Relaxed structures: F-43m CdSe(110) on Fm-3m K2S(111)

6 cells of CdSe(110) on 7 of K2S(111), with [1-10] along [1-21]; the film is strained by +4.4% and −0.6% in the plane and −1.3% along its normal. The learned potential PET-MAD placed the film on the substrate, for up to three pairs of terminations. DFT then relaxed up to 6 Å on each side of the interface, with the rest of the substrate held and the rest of the film rigid, and the same atoms of each slab alone.

The interface (66 Cd, 70 K, 35 S and 66 Se atoms), relaxed in r2SCAN+rVV10:
237
Lattice="0 9.0208 0 -18.2286 -4.5104 0 0 0 57.6" pbc="T T F"
K -15.621 -3.002 6.988
K -18.225 1.509 6.988
K -13.017 1.509 6.988
K -7.809 1.509 6.988
K -2.6 1.509 6.988
K -10.413 6.019 6.988
K -5.205 6.019 6.988
S -18.222 -1.498 8.04
S -13.014 -1.498 8.04
S -7.806 -1.498 8.04
S -15.618 3.012 8.04
S -10.41 3.012 8.04
S -5.202 3.012 8.04
S -2.598 7.523 8.04
K -18.218 -4.501 9.121
K -15.614 0.009 9.121
K -10.406 0.009 9.121
K -5.197 0.009 9.121
K -13.01 4.52 9.121
K -7.801 4.52 9.121
K -2.593 4.52 9.121
K -13.025 -1.505 11.241
K -7.816 -1.505 11.241
K -15.629 3.005 11.241
K -10.421 3.005 11.241
K -5.213 3.005 11.241
K -0.004 3.005 11.241
K -2.608 7.516 11.241
S -15.624 0 12.283
S -10.416 0 12.283
S -5.208 0 12.283
S 0 0 12.283
S -13.02 4.51 12.283
S -7.812 4.51 12.283
S -2.604 4.51 12.283
K -15.624 -3.007 13.346
K -13.02 1.504 13.346
K -7.812 1.504 13.346
K -2.604 1.503 13.346
K -10.416 6.014 13.346
K -5.208 6.014 13.346
K 0 6.014 13.346
K -15.624 0 15.472
K -10.416 0 15.472
K -5.208 0 15.472
K 0 0 15.472
K -13.02 4.51 15.472
K -7.812 4.51 15.472
K -2.604 4.51 15.472
S -15.624 -3.007 16.535
S -13.02 1.504 16.535
S -7.812 1.504 16.535
S -2.604 1.503 16.535
S -10.416 6.014 16.535
S -5.208 6.014 16.535
S 0 6.014 16.535
K -13.02 -1.503 17.598
K -7.812 -1.504 17.598
K -15.624 3.007 17.598
K -10.416 3.007 17.598
K -5.208 3.007 17.598
K 0 3.007 17.598
K -2.604 7.517 17.598
K -15.624 -3.007 19.724
K -13.02 1.504 19.724
K -7.812 1.504 19.724
K -2.604 1.503 19.724
K -10.416 6.014 19.724
K -5.208 6.014 19.724
K 0 6.014 19.724
S -13.02 -1.503 20.788
S -7.812 -1.504 20.788
S -15.624 3.007 20.788
S -10.416 3.007 20.788
S -5.208 3.007 20.788
S 0 3.007 20.788
S -2.604 7.517 20.788
K -15.643 -0.032 21.802
K -10.41 -0.031 21.76
K -13.027 4.518 21.825
K -7.792 4.519 21.81
K -0.018 9.012 21.846
K -5.203 -0.012 21.875
K -2.611 4.506 21.858
K -10.367 2.931 24.005
K -5.2 3.022 23.952
K -2.646 7.423 23.982
K -7.815 -1.556 24.149
K -15.664 2.85 24.063
K -0.041 2.999 24.134
K -13.033 -1.532 24.418
S -18.215 4.406 24.939
S -12.984 4.42 24.888
S -7.836 4.461 24.893
S -5.21 -0.074 25.011
S -2.656 4.471 25.003
S -15.777 -0.087 25.757
S -10.456 -0.108 25.94
K -2.594 1.417 25.927
K -15.653 -3.377 26.125
K -7.504 1.619 26.2
K -10.393 5.669 26.308
K -5.3 6.013 26.357
K -12.928 1.791 26.518
K -0.351 6.132 26.479
Cd -15.725 -0.18 28.293
Cd -10.022 -0.176 28.444
Se -8.495 6.606 28.8
Se -14.495 -2.458 28.894
Se -2.59 6.61 28.87
Se -8.717 2.147 29.006
Se -2.476 2.095 28.991
Se -14.78 2.228 28.978
Cd -3.663 -0.139 29.568
Cd -3.654 4.322 29.562
Cd -9.671 4.455 29.65
Cd -15.81 4.495 29.68
Se -17.58 -0.156 30.756
Se -11.57 -0.144 30.823
Cd -13.144 1.993 31.022
Cd -0.93 6.471 30.993
Cd -13.111 -2.272 31.122
Cd -7.161 2.06 31.084
Cd -0.877 2.231 31.114
Se -11.794 4.372 31.146
Se -5.72 4.355 31.136
Cd -7.169 6.652 31.055
Se -5.68 -0.158 31.186
Se -17.885 4.346 31.2
Cd -16.278 -0.154 33.097
Cd -10.198 -0.164 33.113
Se -2.556 6.572 33.146
Se -14.776 -2.401 33.201
Se -14.736 2.055 33.186
Se -8.715 2.075 33.241
Se -2.583 2.108 33.184
Cd -10.138 4.331 33.226
Cd -4.053 4.348 33.233
Se -8.716 6.605 33.212
Cd -3.99 -0.182 33.266
Cd -16.151 4.314 33.256
Cd -13.177 -2.426 35.322
Se -17.799 -0.171 35.322
Se -11.723 -0.171 35.322
Se -5.647 -0.171 35.322
Cd -13.177 2.084 35.322
Cd -7.101 2.084 35.322
Cd -1.024 2.084 35.322
Se -17.799 4.34 35.322
Se -11.723 4.34 35.322
Se -5.647 4.34 35.322
Cd -7.101 6.595 35.322
Cd -1.024 6.595 35.322
Se -14.761 -2.426 37.454
Cd -16.215 -0.171 37.454
Cd -10.139 -0.171 37.454
Cd -4.062 -0.171 37.454
Se -14.761 2.085 37.454
Se -8.685 2.085 37.454
Se -2.609 2.085 37.454
Cd -16.215 4.34 37.454
Cd -10.139 4.339 37.454
Cd -4.062 4.339 37.454
Se -8.685 6.595 37.454
Se -2.609 6.595 37.454
Cd -13.177 -2.426 39.586
Se -17.799 -0.171 39.586
Se -11.723 -0.171 39.586
Se -5.647 -0.171 39.586
Cd -13.177 2.084 39.586
Cd -7.101 2.084 39.586
Cd -1.024 2.084 39.586
Se -17.799 4.34 39.586
Se -11.723 4.34 39.586
Se -5.647 4.34 39.586
Cd -7.101 6.595 39.586
Cd -1.024 6.595 39.586
Se -14.761 -2.426 41.718
Cd -16.215 -0.171 41.718
Cd -10.139 -0.171 41.718
Cd -4.062 -0.171 41.718
Se -14.761 2.085 41.718
Se -8.685 2.085 41.718
Se -2.609 2.085 41.718
Cd -16.215 4.34 41.718
Cd -10.139 4.339 41.718
Cd -4.062 4.339 41.718
Se -8.685 6.595 41.718
Se -2.609 6.595 41.718
Se -17.799 -0.171 43.85
Se -11.723 -0.171 43.85
Se -5.647 -0.171 43.85
Se -17.799 4.34 43.85
Se -11.723 4.34 43.85
Se -5.647 4.34 43.85
Cd -13.177 -2.426 43.85
Cd -13.177 2.084 43.85
Cd -7.101 2.084 43.85
Cd -1.024 2.084 43.85
Cd -7.101 6.595 43.85
Cd -1.024 6.595 43.85
Cd -16.179 -0.164 45.934
Cd -10.103 -0.164 45.934
Cd -4.027 -0.164 45.934
Cd -16.179 4.347 45.934
Cd -10.103 4.347 45.934
Cd -4.027 4.347 45.934
Se -14.725 -2.418 46.006
Se -14.725 2.093 46.006
Se -8.649 2.093 46.006
Se -2.573 2.093 46.006
Se -8.649 6.603 46.006
Se -2.573 6.603 46.006
Se -17.779 -0.154 48.073
Se -11.703 -0.154 48.073
Se -5.627 -0.154 48.073
Se -17.779 4.356 48.073
Se -11.703 4.356 48.073
Se -5.627 4.356 48.073
Cd -13.15 -2.409 48.203
Cd -13.15 2.101 48.203
Cd -7.074 2.101 48.203
Cd -0.998 2.101 48.203
Cd -7.074 6.612 48.203
Cd -0.998 6.612 48.203
Cd -15.737 -0.151 49.704
Cd -9.661 -0.151 49.704
Cd -3.585 -0.151 49.704
Cd -15.737 4.36 49.704
Cd -9.661 4.36 49.704
Cd -3.585 4.36 49.704
Se -14.609 -2.407 50.386
Se -14.609 2.104 50.386
Se -8.533 2.103 50.386
Se -2.456 2.103 50.386
Se -8.533 6.614 50.386
Se -2.456 6.614 50.386

The strained slab of F-43m CdSe(110) alone (66 Cd and 66 Se atoms), relaxed in r2SCAN+rVV10:
132
Lattice="0 9.0208 0 -18.2286 -4.5104 0 0 0 35.84" pbc="T T F"
Se -14.67 -2.501 7.123
Se -14.672 2.01 7.123
Se -8.595 2.01 7.124
Se -2.518 2.009 7.124
Se -8.592 6.52 7.123
Se -2.516 6.52 7.123
Cd -15.796 -0.245 7.802
Cd -9.719 -0.245 7.803
Cd -3.643 -0.246 7.803
Cd -15.796 4.267 7.804
Cd -9.72 4.267 7.804
Cd -3.642 4.266 7.803
Cd -13.21 -2.504 9.305
Cd -13.208 2.006 9.302
Cd -7.132 2.007 9.302
Cd -1.057 2.006 9.304
Cd -7.134 6.517 9.303
Cd -1.057 6.517 9.302
Se -17.84 -0.248 9.433
Se -11.764 -0.248 9.433
Se -5.688 -0.248 9.433
Se -17.84 4.261 9.434
Se -11.764 4.261 9.434
Se -5.687 4.263 9.432
Se -14.786 -2.513 11.497
Se -14.784 1.997 11.496
Se -8.707 1.997 11.495
Se -2.632 1.997 11.497
Se -8.709 6.508 11.496
Se -2.632 6.508 11.496
Cd -16.239 -0.258 11.57
Cd -10.162 -0.258 11.57
Cd -4.087 -0.259 11.57
Cd -16.238 4.251 11.571
Cd -10.161 4.251 11.571
Cd -4.086 4.252 11.57
Cd -13.238 -2.523 13.654
Se -17.86 -0.267 13.653
Se -11.784 -0.267 13.653
Se -5.708 -0.267 13.653
Cd -13.238 1.988 13.654
Cd -7.161 1.988 13.654
Cd -1.085 1.988 13.654
Se -17.86 4.243 13.653
Se -11.784 4.243 13.653
Se -5.708 4.243 13.653
Cd -7.161 6.498 13.654
Cd -1.085 6.498 13.654
Se -14.822 -2.522 15.785
Cd -16.276 -0.267 15.786
Cd -10.199 -0.267 15.786
Cd -4.123 -0.267 15.786
Se -14.822 1.988 15.785
Se -8.746 1.988 15.785
Se -2.67 1.988 15.785
Cd -16.276 4.243 15.786
Cd -10.199 4.243 15.786
Cd -4.123 4.243 15.786
Se -8.746 6.498 15.785
Se -2.67 6.498 15.785
Cd -13.238 -2.523 17.918
Se -17.86 -0.267 17.917
Se -11.784 -0.267 17.917
Se -5.708 -0.267 17.917
Cd -13.238 1.988 17.918
Cd -7.161 1.988 17.918
Cd -1.085 1.988 17.918
Se -17.86 4.243 17.917
Se -11.784 4.243 17.917
Se -5.708 4.243 17.917
Cd -7.161 6.498 17.918
Cd -1.085 6.498 17.918
Se -14.822 -2.522 20.049
Cd -16.276 -0.267 20.05
Cd -10.199 -0.267 20.05
Cd -4.123 -0.267 20.05
Se -14.822 1.988 20.049
Se -8.746 1.988 20.049
Se -2.67 1.988 20.049
Cd -16.276 4.243 20.05
Cd -10.199 4.243 20.05
Cd -4.123 4.243 20.05
Se -8.746 6.498 20.049
Se -2.67 6.498 20.049
Cd -13.238 -2.523 22.182
Se -17.86 -0.267 22.181
Se -11.784 -0.267 22.181
Se -5.708 -0.267 22.181
Cd -13.238 1.988 22.182
Cd -7.161 1.988 22.182
Cd -1.085 1.988 22.182
Se -17.86 4.243 22.181
Se -11.784 4.243 22.181
Se -5.708 4.243 22.181
Cd -7.161 6.498 22.182
Cd -1.085 6.498 22.182
Se -14.786 -2.514 24.337
Cd -16.24 -0.26 24.265
Cd -10.164 -0.26 24.265
Cd -4.087 -0.26 24.265
Se -14.786 1.996 24.337
Se -8.71 1.996 24.337
Se -2.634 1.996 24.337
Cd -16.24 4.25 24.265
Cd -10.164 4.25 24.265
Cd -4.087 4.25 24.265
Se -8.71 6.506 24.337
Se -2.634 6.506 24.337
Se -17.84 -0.25 26.405
Se -11.764 -0.25 26.405
Se -5.687 -0.25 26.405
Se -17.84 4.26 26.405
Se -11.764 4.26 26.405
Se -5.687 4.26 26.405
Cd -13.211 -2.506 26.535
Cd -13.211 2.005 26.535
Cd -7.135 2.005 26.535
Cd -1.059 2.005 26.535
Cd -7.135 6.515 26.535
Cd -1.059 6.515 26.535
Cd -15.798 -0.247 28.036
Cd -9.722 -0.247 28.036
Cd -3.646 -0.247 28.036
Cd -15.798 4.263 28.036
Cd -9.722 4.263 28.036
Cd -3.646 4.263 28.036
Se -14.67 -2.503 28.717
Se -14.67 2.007 28.717
Se -8.594 2.007 28.717
Se -2.517 2.007 28.717
Se -8.594 6.517 28.717
Se -2.517 6.517 28.717
